Relaxed surfaces of Ga7Te10 (R32)

Miller indices refer to the conventional cell with roughly a = 14.3 Å, c = 17.9 Å. A slab's termination, or an adsorbate's site, needn't be the most stable one. Unless it was free, the lattice is the bulk crystal's, which may come from another functional.

A (11-20) slab (28 Ga and 40 Te atoms), relaxed in r2SCAN+rVV10 with the first 22 atoms held:
68
Lattice="10.2254 0 0 0.2036 14.5313 0 0 0 28.1457" pbc="T T F"
Ga 1.657 0.619 11.412
Ga 8.772 13.912 11.412
Te 1.802 4.68 11.968
Te 8.627 9.851 11.968
Te 6.046 2.999 12.609
Te 4.383 11.532 12.609
Te 5.214 7.266 13.109
Ga 3.603 3.339 13.37
Ga 6.826 11.192 13.37
Te 2.73 0.856 13.821
Te 7.699 13.675 13.821
Te 0.102 7.266 14.324
Te 9.624 3.247 14.969
Te 0.805 11.284 14.969
Ga 0.72 1.003 15.579
Te 3.463 4.825 15.579
Te 6.966 9.707 15.579
Ga 9.709 13.528 15.579
Ga 0.854 5.312 15.834
Ga 9.575 9.219 15.834
Te 5.884 1.75 16.289
Te 4.545 12.781 16.289
Te 0 0 7.143
Te 0.634 3.994 7.818
Te 9.795 10.537 7.818
Te 6.869 2.541 8.119
Te 3.56 11.99 8.119
Ga 9.292 1.865 8.65
Ga 1.137 12.666 8.65
Ga 9.91 6.11 8.954
Ga 0.519 8.422 8.954
Te 4.432 5.498 9.072
Te 5.997 9.033 9.072
Te 3.392 1.229 9.621
Ga 2.592 3.651 9.626
Ga 7.837 10.88 9.626
Te 7.037 13.302 9.621
Ga 6.303 3.939 10.199
Ga 4.126 10.593 10.199
Te 8.293 5.7 10.91
Te 2.136 8.831 10.91
Te 9.519 1.864 11.286
Ga 3.531 6.597 11.306
Ga 6.898 7.934 11.306
Te 0.91 12.668 11.286
Ga 7.832 3.475 16.857
Ga 2.597 11.056 16.857
Te 6.893 5.906 17.068
Te 3.536 8.625 17.068
Ga 3.881 3.034 17.514
Ga 6.548 11.497 17.514
Te 1.844 1.385 17.951
Te 8.585 13.146 17.951
Te 0.726 5.342 18.46
Te 9.703 9.189 18.46
Ga 6.808 0.696 18.564
Ga 3.621 13.835 18.564
Ga 8.709 6.768 18.798
Ga 1.72 7.763 18.798
Te 8.353 2.688 19.319
Te 2.076 11.843 19.319
Ga 6.498 4.755 19.586
Ga 3.931 9.776 19.586
Te 4.066 4.127 19.819
Te 6.363 10.404 19.819
Te 5.113 0 20.326
Te 7.683 6.43 21.112
Te 2.746 8.102 21.112

A (10-10) slab (42 Ga and 60 Te atoms), relaxed in r2SCAN+rVV10 with the first 56 atoms held:
102
Lattice="14.3887 0 0 0 17.8863 0 0 0 29.5491" pbc="T T F"
Te 2.97 0 11.611
Ga 11.361 13.394 11.606
Ga 9.404 16.738 11.601
Ga 11.452 4.493 11.659
Te 10.805 7.072 11.886
Ga 5.24 16.738 12.044
Te 11.488 10.815 12.28
Te 8.952 14.211 12.34
Te 0.61 8.249 12.393
Ga 14.133 10.776 12.371
Te 13.154 14.905 12.635
Te 5.959 2.981 12.76
Ga 6.939 7.111 13.025
Te 7.804 9.637 13.003
Te 1.758 3.675 13.056
Te 4.294 7.072 13.116
Ga 12.435 1.149 13.351
Te 3.611 10.815 13.51
Ga 4.257 13.394 13.737
Te 10.164 0 13.784
Ga 2.209 1.149 13.794
Ga 4.167 4.493 13.789
Te 12.021 3.675 14.112
Te 6.484 16.777 14.38
Ga 5.964 10.455 14.722
Te 0 0.024 14.775
Ga 5.964 1.469 14.827
Ga 0 4.728 14.775
Te 8.449 5.962 14.775
Ga 0 7.196 14.775
Te 0 11.901 14.775
Te 2.47 14.905 14.775
Te 6.484 13.034 15.169
Te 12.021 8.249 15.437
Ga 4.167 7.432 15.76
Ga 2.209 10.776 15.755
Te 10.164 11.924 15.765
Ga 4.257 16.417 15.812
Te 3.611 1.109 16.039
Ga 12.435 10.776 16.198
Te 4.294 4.853 16.434
Te 7.804 2.287 16.547
Ga 6.939 4.813 16.525
Te 1.758 8.249 16.493
Te 5.959 8.943 16.789
Te 13.154 14.905 16.914
Ga 14.133 1.149 17.178
Te 0.61 3.675 17.156
Te 8.952 15.599 17.209
Te 11.488 1.109 17.269
Ga 5.24 13.073 17.505
Te 10.805 4.853 17.664
Ga 11.452 7.432 17.89
Te 2.97 11.924 17.938
Ga 9.404 13.073 17.948
Ga 11.361 16.417 17.943
Te 12.015 2.241 7.108
Te 10.039 6.292 7.414
Ga 11.247 4.312 8.41
Te 13.209 8.954 8.615
Te 9.038 9.736 8.868
Te 0.613 15.747 8.854
Te 11.767 13.091 9.011
Ga 11.457 1.383 9.447
Te 10.816 16.698 9.398
Ga 11.524 10.543 9.63
Ga 9.23 7.115 9.704
Te 13.496 4.859 9.995
Ga 14.203 13.733 10.168
Te 9.675 3.097 10.403
Te 6.983 6.264 10.546
Ga 13.235 16.581 10.515
Te 7.175 17.608 10.534
Ga 13.131 7.387 10.645
Ga 7.646 10.804 10.715
Te 1.347 11.806 10.676
Te 13.643 1.235 11.032
Ga 6.997 13.12 11.054
Te 4.687 14.221 11.219
Te 4.687 15.589 18.33
Te 13.643 10.689 18.517
Ga 6.997 16.691 18.495
Ga 7.646 1.12 18.834
Te 1.347 0.118 18.873
Ga 13.131 4.538 18.904
Te 6.983 5.66 19.004
Te 7.175 12.203 19.015
Ga 13.235 13.23 19.034
Te 9.675 8.828 19.146
Ga 14.203 16.078 19.381
Te 13.496 7.065 19.554
Ga 9.23 4.81 19.845
Ga 11.524 1.381 19.919
Ga 11.457 10.542 20.103
Te 10.816 13.113 20.151
Te 11.767 16.72 20.538
Te 9.038 2.188 20.681
Te 0.613 14.064 20.696
Te 13.209 2.97 20.934
Ga 11.247 7.612 21.139
Te 10.039 5.632 22.135
Te 12.015 9.683 22.441

A (02-21) slab (28 Ga and 40 Te atoms), relaxed in r2SCAN+rVV10 with the first 24 atoms held:
68
Lattice="14.3887 0 0 -7.1944 12.627 0 0 0 26.4506" pbc="T T F"
Te 11.419 1.692 11.038
Ga -5.964 12.588 11.539
Te -4.294 8.865 11.944
Te 7.194 1.344 11.966
Te 0.71 2.544 11.966
Ga 7.45 8.872 12.043
Ga 2.937 5.95 12.471
Te -3.611 12.53 12.803
Te 6.585 11.25 12.894
Te 4.724 4.182 12.954
Te -0.61 9.74 13.014
Te 3.584 8.46 13.105
Ga 2.937 2.413 13.437
Te 0.71 5.819 13.942
Te 7.194 7.019 13.942
Ga 0.255 12.118 13.865
Te 2.901 12.125 13.964
Ga 1.23 8.401 14.369
Te -2.97 6.671 14.87
Te 12.631 2.725 15.025
Te 8.429 3.478 14.974
Ga 4.985 7.759 15.239
Ga 10.222 1.712 15.449
Ga 7.194 11.461 15.49
Te 6.555 5.449 7.045
Te 10.71 4.237 7.194
Te -0.035 2.925 7.816
Te -4.247 7.804 8.007
Te 7.678 1.433 8.15
Ga 8.343 3.924 8.176
Te 3.591 1.538 8.827
Ga 7.58 6.971 8.795
Te -5.647 12.027 9.001
Ga 12.125 3.313 9.117
Te -1.606 10.923 9.139
Ga -4.029 9.925 9.522
Ga 1.679 3.312 9.642
Te 6.32 9.027 9.744
Te 2.463 5.861 9.839
Te 2.508 10.723 10.019
Ga 9.163 0.652 10.136
Ga 0.14 7.142 10.175
Ga 10.433 6.679 10.392
Ga 0.28 9.596 10.505
Ga 5.134 0.397 10.692
Te 8.346 5.145 10.662
Te -1.705 5.462 10.896
Ga 9.178 7.809 15.591
Te -4.816 10.387 15.846
Ga 0.142 1.219 15.852
Te -1.302 12.454 15.88
Te 2.419 2.446 16.056
Ga 1.944 5.15 16.207
Ga 2.922 10.98 16.364
Ga -1.959 4.97 16.584
Te 5.389 9.982 16.745
Te 1.269 9.083 16.837
Ga 7.403 1.566 16.894
Te 4.34 5.88 16.854
Ga 8.417 4.425 17.505
Te 9.842 0.575 17.805
Te 7.98 7.039 17.878
Te 0.129 5.474 17.994
Te 10.847 4.292 18.65
Ga -3.898 6.854 18.734
Ga -5.224 9.927 18.748
Te 6.681 3.08 18.815
Te -2.588 8.855 19.126

A (21-31) slab (42 Ga and 60 Te atoms), relaxed in r2SCAN+rVV10 with the first 69 atoms held:
102
Lattice="10.2254 0 0 0.3054 22.9535 0 0 0 32.1375" pbc="T T F"
Ga 3.963 2.313 11.548
Te 0.805 10.907 11.685
Ga 7.143 22.625 11.711
Te 6.952 5.328 11.786
Te 6.966 9.217 11.769
Ga 9.575 8.675 11.859
Te 2.934 15.163 11.88
Ga 3.807 17.662 12.23
Te 3.477 7.697 12.568
Te 8.525 1.332 12.94
Ga 9.709 12.847 12.967
Te 0.803 4.216 13.173
Te 5.418 21.473 13.213
Ga 2.679 10.009 13.326
Te 4.545 11.914 13.407
Ga 0.923 14.751 13.596
Ga 8.67 5.363 13.685
Te 9.828 17.073 13.72
Te 4.281 2.727 14.076
Ga 1.759 6.539 14.073
Ga 6.466 10.261 14.171
Te 9.626 7.765 14.344
Te 0.305 21.092 14.367
Te 6.087 15.239 14.504
Ga 6.724 2.166 14.691
Te 3.666 18.381 14.793
Te 8.557 11.659 15.068
Ga 1.057 18.763 15.189
Ga 7.954 16.818 15.573
Te 7.597 4.383 15.898
Te 1.904 10.22 15.874
Ga 3.592 12.287 15.875
Te 6.148 8.424 15.956
Te 2.076 14.455 15.991
Ga 4.166 16.112 16.102
Te 0.703 1.752 16.239
Te 6.865 0.063 16.324
Ga 7.041 13.47 16.265
Te 7.156 19.127 16.34
Te 2.832 6.008 16.435
Ga 9.779 22.474 16.413
Ga 3.705 8.508 16.784
Te 3.68 21.496 17.122
Ga 9.607 3.692 17.521
Te 8.729 15.131 17.495
Te 1.006 18.015 17.727
Te 5.316 12.318 17.767
Ga 2.577 0.855 17.88
Te 4.443 2.76 17.962
Ga 0.822 5.597 18.15
Ga 8.873 19.162 18.239
Te 9.726 7.919 18.274
Te 4.484 16.526 18.63
Ga 1.963 20.338 18.627
Ga 6.364 1.107 18.726
Te 0.204 11.937 18.922
Te 9.83 21.564 18.899
Te 5.985 6.084 19.059
Ga 6.928 15.966 19.246
Te 3.564 9.226 19.348
Te 8.455 2.505 19.623
Ga 0.956 9.609 19.743
Ga 7.852 7.664 20.128
Te 1.802 1.066 20.428
Ga 3.49 3.132 20.43
Te 1.974 5.3 20.545
Te 7.801 18.182 20.453
Te 6.352 22.223 20.51
Ga 4.064 6.958 20.657
Te 0.82 20.229 7.139
Te 3.277 16.856 8.083
Ga 2.682 19.214 8.7
Ga 10.079 21.746 8.865
Te 4.658 21.016 8.994
Te 9.643 3.34 9.217
Ga 0.255 0.975 9.705
Te 0.178 7.275 9.845
Te 5.883 1.36 9.937
Te 3.458 4.347 9.998
Ga 1.3 16.565 9.971
Ga 1.074 5.023 10.682
Te 8.659 20.674 10.819
Ga 6.124 19.854 10.885
Ga 7.693 3.017 11.037
Te 6.185 17.401 11.345
Te 1.91 19.324 11.339
Ga 3.485 21.458 11.362
Te 1.836 0.702 11.767
Ga 3.859 21.986 20.421
Ga 6.969 4.375 20.865
Ga 9.084 12.785 20.909
Te 6.894 14.056 21.046
Te 2.754 19.811 21.035
Te 6.988 9.832 21.222
Te 8.537 6.052 22.141
Te 5.244 3.083 22.279
Te 1.001 9.036 22.27
Ga 8.974 10.052 23.086
Te 4.314 7 23.196
Ga 6.711 7.861 23.181
Te 9.83 12.495 23.325
Te 7.869 8.986 25.145

A (21-31) slab (42 Ga and 60 Te atoms), relaxed in r2SCAN+rVV10 with the first 69 atoms held:
102
Lattice="10.2254 0 0 0.3054 22.9535 0 0 0 32.1375" pbc="T T F"
Ga 3.963 2.313 11.548
Te 0.805 10.907 11.685
Ga 7.143 22.625 11.711
Te 6.952 5.328 11.786
Te 6.966 9.217 11.769
Ga 9.575 8.675 11.859
Te 2.934 15.163 11.88
Ga 3.807 17.662 12.23
Te 3.477 7.697 12.568
Te 8.525 1.332 12.94
Ga 9.709 12.847 12.967
Te 0.803 4.216 13.173
Te 5.418 21.473 13.213
Ga 2.679 10.009 13.326
Te 4.545 11.914 13.407
Ga 0.923 14.751 13.596
Ga 8.67 5.363 13.685
Te 9.828 17.073 13.72
Te 4.281 2.727 14.076
Ga 1.759 6.539 14.073
Ga 6.466 10.261 14.171
Te 9.626 7.765 14.344
Te 0.305 21.092 14.367
Te 6.087 15.239 14.504
Ga 6.724 2.166 14.691
Te 3.666 18.381 14.793
Te 8.557 11.659 15.068
Ga 1.057 18.763 15.189
Ga 7.954 16.818 15.573
Te 7.597 4.383 15.898
Te 1.904 10.22 15.874
Ga 3.592 12.287 15.875
Te 6.148 8.424 15.956
Te 2.076 14.455 15.991
Ga 4.166 16.112 16.102
Te 0.703 1.752 16.239
Te 6.865 0.063 16.324
Ga 7.041 13.47 16.265
Te 7.156 19.127 16.34
Te 2.832 6.008 16.435
Ga 9.779 22.474 16.413
Ga 3.705 8.508 16.784
Te 3.68 21.496 17.122
Ga 9.607 3.692 17.521
Te 8.729 15.131 17.495
Te 1.006 18.015 17.727
Te 5.316 12.318 17.767
Ga 2.577 0.855 17.88
Te 4.443 2.76 17.962
Ga 0.822 5.597 18.15
Ga 8.873 19.162 18.239
Te 9.726 7.919 18.274
Te 4.484 16.526 18.63
Ga 1.963 20.338 18.627
Ga 6.364 1.107 18.726
Te 0.204 11.937 18.922
Te 9.83 21.564 18.899
Te 5.985 6.084 19.059
Ga 6.928 15.966 19.246
Te 3.564 9.226 19.348
Te 8.455 2.505 19.623
Ga 0.956 9.609 19.743
Ga 7.852 7.664 20.128
Te 1.802 1.066 20.428
Ga 3.49 3.132 20.43
Te 1.974 5.3 20.545
Te 7.801 18.182 20.453
Te 6.352 22.223 20.51
Ga 4.064 6.958 20.657
Te 0.822 20.239 7.14
Te 3.274 16.858 8.078
Ga 2.68 19.218 8.701
Ga 10.079 21.746 8.875
Te 4.655 21.019 8.995
Te 9.643 3.341 9.216
Ga 0.251 0.977 9.709
Te 0.175 7.272 9.845
Te 5.883 1.359 9.936
Te 3.463 4.346 9.996
Ga 1.311 16.559 9.97
Ga 1.079 5.022 10.683
Te 8.659 20.668 10.824
Ga 6.12 19.855 10.887
Ga 7.694 3.018 11.036
Te 6.179 17.399 11.332
Te 1.91 19.326 11.338
Ga 3.484 21.462 11.365
Te 1.834 0.704 11.77
Ga 3.858 21.99 20.436
Ga 6.968 4.38 20.875
Ga 9.081 12.791 20.914
Te 6.824 13.977 20.945
Te 2.754 19.811 21.035
Te 7.008 9.852 21.201
Te 8.548 6.06 22.135
Te 0.928 8.904 22.235
Te 5.239 3.09 22.286
Ga 9.027 10.121 23.074
Te 4.338 7.055 23.194
Ga 6.737 7.909 23.163
Te 9.824 12.575 23.332
Te 7.885 9.051 25.122
